Relaxed structures: AgNbO3/NaNbO3 on BiGa0.5Sc0.5O3(001)

Each layer is strained to the substrate's lattice, and an alloy is one ordered cell. In a superlattice, the layers' middles were held while the interfaces relaxed.

Bulk NaNbO3, strained in its (001) plane, started from a⁻a⁻c⁺ tilts (NaNbO3), relaxed in r2SCAN:
{"group": "Pnma", "cell": {"a": 5.591, "b": 7.732, "c": 5.591}, "sites": [["Na", "4c", 0.0147, 0.75, 0.4929], ["Nb", "4a", 0, 0, 0], ["O", "4c", 0.0078, 0.25, 0.0719], ["O", "8d", 0.2317, 0.0366, 0.7315]]}

Bulk NaNbO3, strained in its (001) plane, started from a⁻a⁻c⁻ tilts (NaNbO3), relaxed in r2SCAN:
{"group": "C2/c", "cell": {"a": 9.534, "b": 5.591, "c": 5.591, "beta": 125.9}, "sites": [["Na", "4e", 0, 0.2592, 0.75], ["Nb", "4d", 0.25, 0.25, 0.5], ["O", "4e", 0, 0.1747, 0.25], ["O", "8f", 0.2114, 0.4998, 0.7116]]}

A superlattice of the two layers (11 Ag, 13 Na, 24 Nb and 72 O atoms), relaxed in r2SCAN:
120
Lattice="5.591 0 0 0 5.591 0 0 0.3859 46.6507" pbc="T T T"
Nb 5.569 0.197 -0.001
Nb 2.818 2.992 -0.001
O 3.981 1.173 0.21
O 4.406 3.969 0.21
Ag 2.778 0.131 1.966
O 2.455 2.789 1.954
Ag 0.018 2.927 1.966
O 0.34 5.585 1.954
O 4.401 1.67 3.667
O 3.986 4.465 3.667
Nb 0.029 0.263 3.909
Nb 2.766 3.059 3.909
O 1.594 1.281 4.162
O 1.202 4.076 4.162
Ag 2.82 0.149 5.901
O 5.247 0.097 5.864
O 3.14 2.893 5.864
Ag 5.566 2.945 5.901
O 1.256 1.677 7.581
O 1.54 4.473 7.581
Nb 0 0.14 7.826
Nb 2.796 2.936 7.826
O 4.051 1.399 8.071
O 4.335 4.194 8.071
O 0.351 0.175 9.783
Ag 2.797 0.175 9.783
O 2.444 2.971 9.783
Ag 5.59 2.971 9.783
O 4.335 1.747 11.494
O 4.051 4.543 11.494
Nb 0 0.21 11.739
Nb 2.796 3.006 11.739
O 1.54 1.469 11.984
O 1.256 4.265 11.984
Ag 2.794 0.246 13.696
O 5.24 0.246 13.696
Ag 0.001 3.041 13.696
O 3.147 3.041 13.696
O 1.205 1.866 15.41
O 1.589 4.66 15.402
Nb 2.771 2.892 15.651
Nb 0.025 5.687 15.659
O 3.993 1.487 15.9
O 4.391 4.28 15.898
Ag 2.777 0.22 17.596
O 0.332 0.346 17.61
Ag 0.019 3.02 17.602
O 2.46 3.159 17.609
O 4.387 1.947 19.332
O 3.99 4.763 19.363
Nb 5.567 0.174 19.58
Nb 2.812 2.958 19.561
O 1.625 1.543 19.818
O 1.212 4.369 19.833
Na 2.835 5.717 21.437
O 5.248 0.44 21.511
Ag 5.566 3.088 21.511
O 3.131 3.226 21.51
O 1.197 2.017 23.23
O 1.606 4.826 23.234
Nb 0.037 0.216 23.46
Nb 2.773 3.011 23.462
O 3.967 1.61 23.73
O 4.397 4.423 23.732
O 0.361 0.525 25.385
Na 5.55 2.918 25.389
O 2.431 3.314 25.387
Na 2.841 5.713 25.384
O 3.974 1.609 27.044
O 4.414 4.404 27.041
Nb 2.766 3.013 27.314
Nb 0.029 5.809 27.314
O 1.206 2.006 27.585
O 1.589 4.801 27.582
O 5.201 0.372 29.248
O 3.185 3.17 29.248
Na 2.797 0.381 29.292
Na 5.589 3.178 29.293
O 1.294 1.886 30.904
O 1.501 4.681 30.904
Nb 0 0.386 31.187
Nb 2.796 3.181 31.187
O 4.09 1.681 31.47
O 4.297 4.477 31.47
Na 2.835 0.304 33.12
O 0.402 0.429 33.12
Na 5.551 3.099 33.12
O 2.393 3.225 33.12
O 4.09 1.681 34.77
O 4.297 4.477 34.77
Nb 0 0.386 35.053
Nb 2.796 3.181 35.053
O 1.294 1.886 35.336
O 1.501 4.681 35.336
O 5.189 0.342 36.986
Na 2.756 0.468 36.986
O 3.198 3.138 36.986
Na 0.04 3.263 36.986
O 1.243 1.969 38.644
O 1.553 4.764 38.644
Nb 2.779 3.04 38.926
Nb 0.016 5.836 38.926
O 4.023 1.648 39.202
O 4.363 4.443 39.202
Na 5.584 3.075 40.83
Na 2.803 5.871 40.83
O 0.384 0.465 40.856
O 2.412 3.26 40.856
O 3.995 1.579 42.521
O 4.392 4.374 42.521
Nb 5.562 0.569 42.795
Nb 2.825 3.365 42.795
O 1.173 1.987 43.061
O 1.622 4.783 43.061
Na 2.757 0.674 44.716
O 3.158 3.075 44.722
Na 0.039 3.469 44.716
O 5.229 5.87 44.722
O 1.181 1.978 46.357
O 1.614 4.774 46.357
